Relaxed crystal structures

Sm2Ti2O7 (Fd-3m), relaxed in PBEsol:
{"group": "Fd-3m", "origin": 2, "cell": {"a": 10.185}, "sites": [["Sm", "16c", 0, 0, 0], ["Ti", "16d", 0.5, 0.5, 0.5], ["O", "8a", 0.125, 0.125, 0.125], ["O", "48f", 0.4228, 0.125, 0.125]]}

Sm3SbO7 (Cmcm), relaxed in PBEsol:
{"group": "Cmcm", "cell": {"a": 7.53, "b": 10.684, "c": 7.598}, "sites": [["Sm", "4a", 0, 0, 0], ["Sm", "8g", 0.2337, 0.2669, 0.25], ["Sb", "4b", 0, 0.5, 0], ["O", "4c", 0, 0.1349, 0.25], ["O", "4c", 0, 0.4333, 0.25], ["O", "4c", 0, 0.8703, 0.25], ["O", "16h", 0.1947, 0.3767, 0.5289]]}
